Relaxed structures from a DFT study of Mg substituting for Al at the Σ3 (112)[1-10] symmetric tilt grain boundary in CsCl-type RuAl

They can include metastable forms and reference structures, such as a clean host or a free molecule. Learned potentials proposed many of the starting structures, and made any amorphous part.

A periodic cell (Al63MgRu64), relaxed in r2SCAN:
128
Lattice="11.9321 0 0 0 11.9321 0 0 0 11.9321" pbc="T T T"
Ru 5.968 0.001 0.001
Ru 8.946 0.001 0.002
Ru 5.968 2.982 0.001
Ru 8.946 2.982 0.002
Ru 0 5.968 0.002
Ru 2.982 5.969 0.001
Ru 5.968 5.968 -0.001
Ru 8.946 5.968 0
Ru -0.001 8.947 0.001
Ru 2.981 8.947 0.001
Ru 5.968 8.947 -0.001
Ru 8.946 8.947 0
Mg 1.491 1.491 1.492
Al 4.458 1.491 1.492
Al 7.457 1.491 1.492
Al 10.455 1.491 1.493
Al 1.491 4.46 1.492
Al 4.482 4.482 1.492
Al 7.457 4.476 1.492
Al 10.432 4.483 1.492
Al 1.491 7.457 1.492
Al 4.475 7.458 1.492
Al 7.457 7.457 1.492
Al 10.438 7.457 1.492
Al 4.482 10.432 1.492
Al 7.457 10.439 1.492
Al 10.432 10.432 1.492
Al 1.49 10.455 1.492
Ru 5.967 0.001 2.983
Ru 8.945 0.001 2.983
Ru 3.01 3.011 3.012
Ru 5.968 2.982 2.983
Ru 8.946 2.982 2.984
Ru 11.903 3.011 3.012
Ru 0 5.968 2.983
Ru 2.982 5.968 2.983
Ru 5.967 5.968 2.985
Ru 8.946 5.968 2.985
Ru -0.001 8.946 2.983
Ru 2.982 8.946 2.983
Ru 5.968 8.947 2.985
Ru 8.946 8.947 2.985
Ru 3.01 11.904 3.012
Ru 11.904 11.904 3.012
Al 1.491 1.491 4.46
Al 4.482 1.491 4.483
Al 7.456 1.491 4.477
Al 10.431 1.491 4.484
Al 1.491 4.483 4.483
Al 4.481 4.482 4.482
Al 7.456 4.475 4.475
Al 10.432 4.482 4.483
Al 1.491 7.457 4.476
Al 4.474 7.458 4.475
Al 7.456 7.457 4.478
Al 10.44 7.457 4.475
Al 1.491 10.432 4.483
Al 4.481 10.433 4.482
Al 7.456 10.44 4.475
Al 10.432 10.433 4.482
Ru 0 0 5.97
Ru 2.982 0 5.97
Ru 0 2.982 5.969
Ru 2.982 2.982 5.97
Ru 5.967 2.984 5.969
Ru 8.946 2.984 5.969
Ru 2.984 5.968 5.969
Ru 5.966 5.968 5.968
Ru 8.946 5.968 5.968
Ru 11.93 5.968 5.969
Ru 2.983 8.947 5.969
Ru 5.967 8.947 5.968
Ru 8.947 8.947 5.968
Ru 11.93 8.947 5.969
Ru 5.967 11.931 5.97
Ru 8.946 11.931 5.969
Al 1.491 1.491 7.458
Al 4.475 1.491 7.459
Al 7.457 1.491 7.458
Al 10.438 1.491 7.458
Al 1.491 4.476 7.458
Al 4.474 4.475 7.459
Al 7.457 4.478 7.458
Al 10.44 4.475 7.458
Al 1.491 7.457 7.458
Al 4.477 7.457 7.459
Al 7.457 7.457 7.458
Al 10.437 7.457 7.458
Al 1.491 10.438 7.458
Al 4.474 10.44 7.459
Al 7.457 10.437 7.458
Al 10.439 10.44 7.458
Ru -0.001 0 8.947
Ru 2.981 0.001 8.947
Ru -0.001 2.982 8.947
Ru 2.981 2.982 8.947
Ru 5.968 2.984 8.948
Ru 8.946 2.984 8.947
Ru 2.983 5.968 8.948
Ru 5.967 5.967 8.949
Ru 8.947 5.968 8.948
Ru 11.93 5.968 8.947
Ru 2.983 8.947 8.948
Ru 5.967 8.947 8.949
Ru 8.947 8.947 8.948
Ru 11.93 8.947 8.948
Ru 5.968 11.931 8.948
Ru 8.946 11.931 8.947
Al 4.482 1.491 10.433
Al 7.457 1.491 10.44
Al 10.431 1.491 10.433
Al 1.49 4.483 10.433
Al 4.481 4.482 10.434
Al 7.457 4.475 10.441
Al 10.432 4.482 10.434
Al 1.49 7.457 10.44
Al 4.474 7.458 10.442
Al 7.457 7.457 10.439
Al 10.439 7.457 10.442
Al 1.49 10.432 10.433
Al 4.481 10.433 10.434
Al 7.457 10.44 10.441
Al 10.432 10.433 10.434
Al 1.49 1.491 10.457
Ru 3.01 3.011 11.904
Ru 11.904 3.011 11.905
Ru 3.01 11.904 11.904
Ru 11.903 11.904 11.904

A periodic cell (Al87MgRu88), relaxed in r2SCAN with the first 24 atoms held:
176
Lattice="8.4373 5.1668 0 -8.4373 5.1668 0 0 0 27.0687" pbc="T T T"
Al 1.055 0.953 0
Ru -3.164 3.517 0
Ru 1.055 3.517 0
Ru 5.273 3.517 0
Al -3.164 6.119 0
Al 1.055 6.119 0
Al 5.273 6.119 0
Ru 1.055 8.684 0
Ru -5.273 5.135 1.256
Ru -1.054 5.135 1.256
Ru 3.164 5.135 1.256
Ru 7.382 5.135 1.256
Al -1.054 2.572 1.362
Al 3.164 2.572 1.362
Al -1.055 7.739 1.362
Al 3.164 7.739 1.362
Al -1.054 2.572 25.707
Al 3.164 2.572 25.707
Al -1.055 7.739 25.707
Al 3.164 7.739 25.707
Ru -5.273 5.135 25.813
Ru -1.054 5.135 25.813
Ru 3.164 5.135 25.813
Ru 7.382 5.135 25.813
Ru 1.053 1.679 2.455
Al -3.165 4.269 2.515
Al 1.054 4.268 2.515
Al 5.272 4.268 2.515
Ru -3.165 6.847 2.455
Ru 1.054 6.846 2.455
Ru 5.272 6.846 2.454
Al 1.053 9.435 2.515
Al -1.056 0.876 3.743
Ru -5.275 3.454 3.736
Ru -1.056 3.454 3.735
Ru 3.163 3.454 3.736
Al -5.275 6.043 3.743
Al -1.056 6.043 3.743
Al 3.162 6.043 3.743
Ru -1.056 8.621 3.736
Al -3.165 2.571 4.915
Al 1.053 2.572 4.917
Ru -7.383 5.163 4.928
Ru -3.165 5.163 4.927
Ru 1.054 5.163 4.928
Ru 5.273 5.162 4.928
Al -3.165 7.739 4.921
Al 1.053 7.739 4.917
Ru -1.057 1.741 6.165
Al -5.273 4.327 6.167
Al -1.055 4.327 6.166
Al 3.164 4.325 6.167
Ru -5.276 6.908 6.165
Ru -1.055 6.908 6.165
Ru 3.163 6.908 6.165
Al -1.055 9.492 6.167
Al 1.052 0.852 7.36
Ru -3.164 3.434 7.357
Ru 1.054 3.437 7.36
Ru 5.274 3.438 7.366
Al -3.165 6.019 7.359
Al 1.055 6.018 7.359
Al 5.272 6.017 7.357
Ru 1.057 8.604 7.36
Al -1.053 2.605 8.607
Al 3.162 2.604 8.605
Ru -5.275 5.181 8.599
Ru -1.054 5.181 8.599
Ru 3.166 5.181 8.598
Ru 7.379 5.181 8.598
Al -1.053 7.771 8.605
Al 3.163 7.772 8.608
Ru 1.055 1.722 9.79
Al -3.163 4.293 9.772
Al 1.047 4.302 9.779
Al 5.274 4.291 9.808
Ru -3.164 6.878 9.771
Ru 1.055 6.889 9.79
Ru 5.274 6.886 9.785
Al 1.063 9.469 9.779
Al -1.051 0.916 11.008
Al -5.267 6.084 11.024
Al -1.062 6.085 11.024
Al 3.16 6.082 11.008
Ru -5.272 3.498 11.072
Ru -1.055 3.498 11.072
Ru 3.124 3.512 11.054
Ru -1.014 8.68 11.054
Al -3.165 2.605 12.161
Al 1.045 2.597 12.171
Mg -3.166 7.78 12.233
Al 1.063 7.764 12.171
Ru -3.167 5.149 12.275
Ru -7.383 5.203 12.273
Ru 1.05 5.204 12.273
Ru 5.271 5.265 12.278
Ru -1.055 1.645 13.533
Al -5.291 4.201 13.537
Al -1.045 4.201 13.536
Al 3.148 4.204 13.528
Ru 3.158 6.812 13.533
Al -1.047 9.371 13.528
Ru -5.329 6.791 13.566
Ru -1.005 6.791 13.566
Ru -7.395 5.206 14.793
Ru -3.168 5.217 14.77
Ru 1.058 5.206 14.793
Ru 5.269 5.178 14.778
Al -3.164 2.592 14.887
Al 1.045 2.606 14.903
Al 1.064 7.773 14.903
Al -3.164 7.753 14.95
Ru -5.266 3.491 15.99
Ru -1.061 3.491 15.991
Ru 3.16 3.49 15.998
Ru -1.049 8.658 15.998
Al -1.063 0.901 16.052
Al -5.276 6.067 16.07
Al -1.057 6.067 16.07
Al 3.168 6.067 16.051
Ru 1.048 1.717 17.275
Al -3.163 4.297 17.277
Al 1.052 4.295 17.282
Al 5.275 4.295 17.287
Ru -3.165 6.88 17.294
Ru 1.058 6.884 17.275
Ru 5.272 6.885 17.269
Al 1.061 9.461 17.282
Al -1.059 2.599 18.457
Al 3.157 2.6 18.461
Ru -5.272 5.174 18.472
Ru -1.055 5.174 18.472
Ru 3.164 5.176 18.468
Ru 7.384 5.176 18.468
Al -1.052 7.767 18.461
Al 3.164 7.766 18.457
Al 1.055 0.847 19.708
Ru -3.166 3.43 19.704
Ru 1.051 3.431 19.706
Ru 5.271 3.43 19.707
Al -3.163 6.01 19.717
Al 1.055 6.013 19.707
Al 5.274 6.013 19.704
Ru 1.055 8.598 19.706
Ru -1.055 1.737 20.902
Al -5.274 4.321 20.903
Al -1.058 4.321 20.903
Al 3.161 4.322 20.901
Ru -5.274 6.904 20.904
Ru -1.054 6.904 20.904
Ru 3.165 6.903 20.902
Al -1.056 9.489 20.901
Al -3.164 2.569 22.149
Ru -7.385 5.159 22.14
Ru -3.166 5.159 22.143
Ru 1.053 5.159 22.14
Ru 5.271 5.16 22.139
Al 1.054 2.568 22.15
Al -3.164 7.735 22.151
Al 1.055 7.735 22.15
Al -1.058 0.874 23.325
Ru -5.274 3.451 23.333
Ru -1.055 3.451 23.333
Ru 3.163 3.451 23.333
Al -5.277 6.04 23.326
Al -1.057 6.04 23.326
Al 3.161 6.04 23.325
Ru -1.055 8.618 23.333
Ru 1.053 1.677 24.615
Al -3.164 4.265 24.554
Al 1.054 4.266 24.553
Al 5.273 4.266 24.552
Ru -3.166 6.844 24.615
Ru 1.053 6.844 24.615
Ru 5.272 6.844 24.614
Al 1.054 9.433 24.553

A periodic cell (Al87MgRu88), relaxed in r2SCAN with the first 24 atoms held:
176
Lattice="8.4373 5.1668 0 -8.4373 5.1668 0 0 0 27.0687" pbc="T T T"
Al 1.055 0.953 0
Ru -3.164 3.517 0
Ru 1.055 3.517 0
Ru 5.273 3.517 0
Al -3.164 6.119 0
Al 1.055 6.119 0
Al 5.273 6.119 0
Ru 1.055 8.684 0
Ru -5.273 5.135 1.256
Ru -1.054 5.135 1.256
Ru 3.164 5.135 1.256
Ru 7.382 5.135 1.256
Al -1.054 2.572 1.362
Al 3.164 2.572 1.362
Al -1.055 7.739 1.362
Al 3.164 7.739 1.362
Al -1.054 2.572 25.707
Al 3.164 2.572 25.707
Al -1.055 7.739 25.707
Al 3.164 7.739 25.707
Ru -5.273 5.135 25.813
Ru -1.054 5.135 25.813
Ru 3.164 5.135 25.813
Ru 7.382 5.135 25.813
Ru 1.054 1.679 2.455
Al -3.165 4.267 2.515
Al 1.053 4.267 2.515
Al 5.272 4.268 2.515
Ru -3.165 6.846 2.454
Ru 1.054 6.846 2.454
Ru 5.272 6.846 2.455
Al 1.053 9.434 2.515
Al -1.056 0.875 3.743
Ru -5.275 3.453 3.736
Ru -1.056 3.452 3.736
Ru 3.163 3.453 3.736
Al -5.275 6.042 3.744
Al -1.056 6.042 3.742
Al 3.162 6.042 3.744
Ru -1.056 8.62 3.735
Al -3.166 2.571 4.919
Al 1.053 2.57 4.919
Ru -7.383 5.161 4.929
Ru -3.164 5.161 4.927
Ru 1.054 5.161 4.927
Ru 5.272 5.162 4.928
Al -3.166 7.737 4.917
Al 1.053 7.737 4.917
Ru -1.056 1.738 6.166
Al -5.272 4.324 6.167
Al -1.055 4.322 6.166
Al 3.162 4.324 6.166
Ru -5.274 6.906 6.166
Ru -1.056 6.904 6.162
Ru 3.162 6.906 6.166
Al -1.055 9.489 6.166
Al 1.055 0.85 7.361
Ru -3.163 3.433 7.363
Ru 1.054 3.433 7.363
Ru 5.271 3.434 7.359
Al -3.164 6.015 7.358
Al 1.053 6.015 7.358
Al 5.271 6.016 7.361
Ru 1.057 8.6 7.359
Al -1.054 2.6 8.61
Al 3.162 2.601 8.61
Ru -5.273 5.177 8.599
Ru -1.055 5.174 8.596
Ru 3.162 5.178 8.599
Ru 7.382 5.181 8.596
Al -1.055 7.765 8.597
Al 3.166 7.768 8.61
Ru 1.054 1.719 9.795
Al -3.164 4.296 9.786
Al 1.056 4.296 9.786
Al 5.269 4.298 9.78
Ru -3.165 6.884 9.786
Ru 1.055 6.884 9.786
Ru 5.274 6.886 9.794
Al 1.059 9.465 9.781
Al -1.055 0.891 11.027
Al -5.267 6.073 11.012
Al -1.056 6.067 11.006
Al 3.156 6.073 11.012
Ru -1.055 8.648 11.018
Ru -5.276 3.491 11.075
Ru -1.054 3.489 11.069
Ru 3.166 3.491 11.075
Al -3.166 2.606 12.169
Al 1.055 2.606 12.169
Al -3.152 7.77 12.164
Al 1.04 7.771 12.164
Ru -7.354 5.217 12.276
Ru -3.166 5.204 12.272
Ru 1.051 5.205 12.272
Ru 5.239 5.216 12.277
Ru -1.058 1.681 13.534
Al -5.261 4.212 13.533
Al -1.059 4.199 13.533
Al 3.142 4.212 13.533
Ru -1.058 6.742 13.534
Ru -5.266 6.82 13.534
Ru 3.15 6.82 13.534
Mg -1.058 9.359 13.533
Ru -7.356 5.22 14.79
Ru -3.168 5.208 14.794
Ru 1.049 5.208 14.794
Ru 5.237 5.22 14.79
Al -3.166 2.609 14.898
Al 1.056 2.61 14.898
Al -3.151 7.774 14.903
Al 1.041 7.774 14.903
Al -1.057 0.894 16.041
Ru -5.275 3.495 15.992
Ru -1.054 3.493 15.997
Ru 3.167 3.495 15.991
Ru -1.054 8.651 16.048
Al -5.269 6.076 16.056
Al -1.058 6.07 16.062
Al 3.154 6.077 16.056
Ru 1.052 1.722 17.272
Al -3.163 4.299 17.281
Al 1.057 4.299 17.281
Al 5.271 4.301 17.287
Ru -3.167 6.888 17.281
Ru 1.053 6.888 17.281
Ru 5.273 6.889 17.272
Al 1.06 9.469 17.287
Al -1.057 2.603 18.457
Al 3.16 2.604 18.458
Ru -5.272 5.18 18.468
Ru -1.054 5.177 18.471
Ru 3.164 5.18 18.468
Ru 7.383 5.183 18.471
Al -1.057 7.768 18.471
Al 3.164 7.771 18.458
Al 1.056 0.851 19.707
Ru -3.165 3.434 19.704
Ru 1.052 3.434 19.705
Ru 5.269 3.435 19.709
Al -3.163 6.016 19.71
Al 1.055 6.016 19.71
Al 5.273 6.018 19.707
Ru 1.055 8.602 19.708
Ru -1.054 1.739 20.902
Al -5.274 4.325 20.902
Al -1.057 4.324 20.902
Al 3.16 4.325 20.902
Ru -5.272 6.907 20.903
Ru -1.055 6.906 20.907
Ru 3.164 6.907 20.903
Al -1.057 9.491 20.902
Al -3.164 2.571 22.15
Al 1.055 2.571 22.149
Ru -7.385 5.161 22.14
Ru -3.166 5.161 22.141
Ru 1.052 5.161 22.141
Ru 5.271 5.162 22.14
Al -3.164 7.737 22.152
Al 1.054 7.737 22.151
Al -1.058 0.875 23.325
Ru -5.274 3.452 23.333
Ru -1.055 3.452 23.333
Ru 3.163 3.453 23.333
Al -5.276 6.042 23.325
Al -1.058 6.042 23.327
Al 3.161 6.042 23.325
Ru -1.055 8.62 23.334
Ru 1.053 1.678 24.614
Al -3.164 4.267 24.553
Al 1.054 4.267 24.553
Al 5.273 4.267 24.553
Ru -3.166 6.845 24.615
Ru 1.053 6.845 24.615
Ru 5.272 6.845 24.615
Al 1.054 9.434 24.553

A periodic cell (Al87MgRu88), relaxed in r2SCAN with the first 24 atoms held:
176
Lattice="8.4373 5.1668 0 -8.4373 5.1668 0 0 0 27.0687" pbc="T T T"
Al 1.055 0.953 0
Ru -3.164 3.517 0
Ru 1.055 3.517 0
Ru 5.273 3.517 0
Al -3.164 6.119 0
Al 1.055 6.119 0
Al 5.273 6.119 0
Ru 1.055 8.684 0
Ru -5.273 5.135 1.256
Ru -1.054 5.135 1.256
Ru 3.164 5.135 1.256
Ru 7.382 5.135 1.256
Al -1.054 2.572 1.362
Al 3.164 2.572 1.362
Al -1.055 7.739 1.362
Al 3.164 7.739 1.362
Al -1.054 2.572 25.707
Al 3.164 2.572 25.707
Al -1.055 7.739 25.707
Al 3.164 7.739 25.707
Ru -5.273 5.135 25.813
Ru -1.054 5.135 25.813
Ru 3.164 5.135 25.813
Ru 7.382 5.135 25.813
Ru 1.053 1.677 2.455
Al -3.166 4.265 2.514
Al 1.054 4.266 2.514
Al 5.271 4.266 2.516
Ru -3.165 6.844 2.455
Ru 1.053 6.844 2.455
Ru 5.272 6.844 2.455
Al 1.053 9.432 2.516
Al -1.056 0.873 3.743
Ru -5.274 3.451 3.737
Ru -1.056 3.45 3.733
Ru 3.162 3.451 3.737
Al -5.276 6.04 3.743
Al -1.056 6.04 3.744
Al 3.163 6.04 3.743
Ru -1.056 8.617 3.737
Al -3.164 2.568 4.918
Al 1.051 2.568 4.918
Ru -7.383 5.158 4.929
Ru -3.166 5.158 4.925
Ru 1.055 5.158 4.926
Ru 5.273 5.158 4.929
Al -3.167 7.735 4.918
Al 1.054 7.734 4.918
Ru -1.056 1.733 6.166
Al -5.274 4.32 6.168
Al -1.055 4.317 6.156
Al 3.164 4.32 6.168
Ru -5.278 6.903 6.164
Ru -1.056 6.904 6.165
Ru 3.165 6.903 6.164
Al -1.055 9.487 6.168
Al 1.055 0.843 7.361
Ru -3.164 3.428 7.362
Ru 1.055 3.428 7.362
Ru 5.274 3.429 7.361
Al -3.171 6.01 7.35
Al 1.059 6.01 7.351
Al 5.272 6.01 7.361
Ru 1.054 8.596 7.362
Al -1.054 2.591 8.608
Al 3.157 2.599 8.608
Ru -5.273 5.171 8.601
Ru -1.056 5.162 8.558
Ru 3.162 5.171 8.601
Ru 7.382 5.171 8.598
Al -1.054 7.756 8.626
Al 3.172 7.766 8.608
Ru 1.056 1.711 9.791
Al -3.149 4.296 9.794
Al 1.04 4.296 9.794
Al 5.27 4.293 9.785
Ru -3.199 6.89 9.772
Ru 1.091 6.89 9.772
Ru 5.273 6.878 9.791
Al 1.059 9.46 9.786
Al -1.055 0.899 11.02
Al -5.284 6.069 11.02
Mg -1.055 6.053 11.035
Al 3.175 6.069 11.02
Ru -1.055 3.438 11.081
Ru -5.272 3.491 11.079
Ru 3.163 3.49 11.079
Ru -1.055 8.699 11.082
Al -3.169 2.578 12.173
Al 1.058 2.578 12.173
Al -3.158 7.743 12.164
Al 1.047 7.743 12.165
Ru -7.385 5.189 12.28
Ru -3.219 5.172 12.312
Ru 1.105 5.172 12.313
Ru 5.271 5.189 12.28
Ru -1.058 1.652 13.546
Al -5.301 4.21 13.548
Al -1.059 4.225 13.519
Al 3.185 4.21 13.547
Ru -5.281 6.819 13.544
Ru 3.165 6.819 13.544
Al -1.058 9.388 13.548
Ru -1.058 6.833 13.583
Ru -7.39 5.216 14.798
Ru -3.171 5.213 14.8
Ru 1.053 5.213 14.8
Ru 5.273 5.216 14.798
Al -3.164 2.611 14.899
Al 1.054 2.611 14.899
Al -3.165 7.781 14.9
Al 1.055 7.781 14.9
Ru -5.27 3.501 15.998
Ru -1.054 3.506 15.986
Ru 3.162 3.501 15.998
Ru -1.054 8.67 16.003
Al -1.057 0.915 16.063
Al -5.279 6.079 16.061
Al -1.057 6.081 16.072
Al 3.165 6.079 16.06
Ru 1.052 1.729 17.277
Al -3.161 4.305 17.289
Al 1.055 4.304 17.29
Al 5.274 4.307 17.285
Ru -3.169 6.896 17.277
Ru 1.056 6.896 17.277
Ru 5.272 6.896 17.277
Al 1.057 9.474 17.285
Al -1.057 2.611 18.458
Al 3.161 2.609 18.462
Ru -5.273 5.185 18.471
Ru -1.054 5.184 18.473
Ru 3.164 5.185 18.471
Ru 7.383 5.186 18.472
Al -1.057 7.776 18.462
Al 3.164 7.776 18.462
Al 1.055 0.854 19.709
Ru -3.165 3.439 19.709
Ru 1.052 3.439 19.709
Ru 5.271 3.439 19.707
Al -3.164 6.021 19.71
Al 1.055 6.021 19.71
Al 5.274 6.021 19.709
Ru 1.053 8.606 19.707
Ru -1.054 1.744 20.904
Al -5.276 4.328 20.903
Al -1.057 4.329 20.904
Al 3.162 4.328 20.903
Ru -5.273 6.91 20.905
Ru -1.055 6.91 20.905
Ru 3.164 6.91 20.905
Al -1.057 9.495 20.903
Ru -7.385 5.164 22.141
Ru -3.166 5.164 22.142
Ru 1.053 5.164 22.142
Ru 5.271 5.164 22.141
Al -3.164 2.573 22.152
Al 1.054 2.573 22.152
Al -3.164 7.74 22.151
Al 1.055 7.74 22.151
Al -1.058 0.877 23.325
Ru -5.274 3.455 23.334
Ru -1.055 3.455 23.334
Ru 3.164 3.455 23.334
Al -5.276 6.044 23.326
Al -1.058 6.044 23.326
Al 3.161 6.044 23.326
Ru -1.055 8.621 23.334
Ru 1.053 1.679 24.615
Al -3.164 4.268 24.554
Al 1.054 4.268 24.553
Al 5.273 4.268 24.553
Ru -3.166 6.846 24.615
Ru 1.053 6.846 24.615
Ru 5.272 6.846 24.616
Al 1.054 9.435 24.553

A slab (Al87MgRu88, net moment 10.7 μB), relaxed in r2SCAN with the first 24 atoms held:
176
Lattice="8.4373 5.1668 0 -8.4373 5.1668 0 0 0 38.54" pbc="T T F"
Al -1.054 2.571 17.3
Al 3.165 2.571 17.3
Al -1.054 7.738 17.3
Al 3.165 7.738 17.3
Ru -5.272 5.135 17.399
Ru -1.054 5.135 17.399
Ru 3.165 5.136 17.399
Ru 7.383 5.135 17.399
Al 1.055 0.956 18.665
Ru -3.163 3.521 18.657
Ru 1.055 3.522 18.657
Ru 5.274 3.521 18.657
Al -3.163 6.123 18.665
Al 1.055 6.123 18.665
Al 5.274 6.123 18.665
Ru 1.055 8.688 18.657
Ru -5.272 5.139 19.915
Ru -1.054 5.139 19.915
Ru 3.165 5.139 19.915
Ru 7.383 5.139 19.915
Al -1.054 2.576 20.02
Al 3.165 2.576 20.02
Al -1.054 7.743 20.02
Al 3.165 7.743 20.02
Mg -3.165 2.442 6.059
Al 1.08 2.5 6.493
Ru -7.342 5.09 6.51
Ru 1.02 5.091 6.508
Al -3.164 7.577 6.493
Al 1.027 7.665 6.492
Ru -3.161 5.061 6.599
Ru 5.275 5.009 6.7
Ru -5.269 3.594 7.496
Ru -1.061 3.594 7.498
Ru 3.191 3.558 7.521
Ru -1.082 8.726 7.521
Al -0.956 0.973 7.628
Al 3.069 6.139 7.628
Al -5.295 6.143 7.669
Al -1.027 6.143 7.668
Ru 5.275 6.814 8.696
Ru 1.066 1.761 8.877
Al -3.164 4.248 8.936
Al 1.053 4.326 8.888
Ru -3.162 6.853 8.874
Ru 1.046 6.928 8.877
Al 1.058 9.492 8.89
Al 5.274 4.216 9.016
Al -1.075 2.612 10.002
Al 3.173 2.62 10.04
Al -1.06 7.788 10.04
Al 3.188 7.778 10.002
Ru -5.273 5.186 10.068
Ru -1.053 5.187 10.068
Ru 3.162 5.194 10.053
Ru 7.386 5.196 10.053
Al 1.054 0.856 11.299
Ru -3.163 3.416 11.286
Ru 1.048 3.438 11.277
Ru 5.274 3.422 11.335
Al -3.163 6.006 11.306
Al 1.059 6.022 11.298
Al 5.275 6.024 11.255
Ru 1.063 8.605 11.277
Ru -1.059 1.731 12.469
Al -5.274 4.314 12.493
Al -1.054 4.314 12.492
Al 3.15 4.32 12.488
Ru -5.272 6.896 12.484
Ru -1.053 6.896 12.484
Ru 3.171 6.897 12.469
Al -1.041 9.486 12.487
Al -3.162 2.562 13.738
Al 1.052 2.569 13.728
Ru -7.382 5.16 13.732
Ru -3.164 5.151 13.729
Ru 1.053 5.16 13.732
Ru 5.273 5.155 13.716
Al 1.06 7.736 13.728
Al -3.163 7.723 13.758
Al -1.059 0.876 14.904
Ru -5.273 3.449 14.922
Ru -1.053 3.449 14.922
Ru 3.162 3.452 14.921
Al -5.273 6.041 14.911
Al -1.058 6.041 14.911
Al 3.165 6.042 14.904
Ru -1.051 8.619 14.921
Al -3.164 4.266 16.141
Al 1.054 4.267 16.142
Al 5.273 4.268 16.136
Al 1.055 9.434 16.142
Ru 1.053 1.681 16.203
Ru -3.165 6.846 16.209
Ru 1.054 6.848 16.203
Ru 5.272 6.846 16.205
Ru 1.054 1.69 21.119
Ru -3.165 6.856 21.119
Ru 1.054 6.856 21.119
Ru 5.272 6.856 21.119
Al -3.164 4.277 21.177
Al 1.054 4.277 21.177
Al 5.273 4.277 21.177
Al 1.054 9.444 21.177
Al -1.056 0.877 22.4
Ru -5.273 3.457 22.395
Ru -1.055 3.457 22.395
Ru 3.164 3.457 22.395
Al -5.275 6.044 22.4
Al -1.056 6.044 22.4
Al 3.162 6.044 22.4
Ru -1.055 8.624 22.395
Al -3.164 2.584 23.592
Al 1.055 2.584 23.592
Ru -7.383 5.172 23.595
Ru -3.164 5.172 23.595
Ru 1.054 5.172 23.595
Ru 5.273 5.172 23.595
Al -3.164 7.751 23.592
Al 1.055 7.751 23.592
Ru -1.054 1.735 24.824
Al -5.273 4.318 24.824
Al -1.054 4.318 24.824
Al 3.164 4.318 24.824
Ru -5.272 6.902 24.824
Ru -1.054 6.902 24.824
Ru 3.165 6.902 24.824
Al -1.054 9.485 24.824
Al 1.056 0.861 26.032
Ru -3.163 3.444 26.049
Ru 1.056 3.444 26.049
Ru 5.274 3.444 26.049
Al -3.163 6.028 26.032
Al 1.056 6.028 26.032
Al 5.275 6.028 26.032
Ru 1.056 8.61 26.049
Al -1.053 2.589 27.25
Al 3.165 2.589 27.25
Ru -5.272 5.167 27.255
Ru -1.053 5.167 27.255
Ru 3.165 5.167 27.255
Ru 7.384 5.167 27.255
Al -1.053 7.756 27.25
Al 3.165 7.756 27.251
Ru 1.056 1.743 28.466
Al -3.162 4.338 28.51
Al 1.057 4.338 28.51
Al 5.275 4.339 28.51
Ru -3.163 6.909 28.466
Ru 1.056 6.909 28.466
Ru 5.274 6.909 28.466
Al 1.057 9.505 28.51
Al -1.054 0.859 29.638
Al -5.272 6.026 29.638
Al -1.054 6.026 29.638
Al 3.165 6.026 29.638
Ru -5.272 3.454 29.677
Ru -1.053 3.454 29.677
Ru 3.165 3.454 29.677
Ru -1.053 8.62 29.677
Al -3.162 2.675 30.885
Al 1.057 2.675 30.885
Al -3.162 7.842 30.885
Al 1.056 7.842 30.885
Ru -7.383 5.277 31.017
Ru -3.164 5.277 31.017
Ru 1.054 5.277 31.017
Ru 5.273 5.277 31.017
Ru -1.053 1.644 32.009
Al -5.274 4.206 32.041
Al -1.056 4.205 32.041
Al 3.163 4.206 32.041
Ru -5.272 6.81 32.009
Ru -1.053 6.81 32.009
Ru 3.166 6.811 32.009
Al -1.056 9.372 32.041
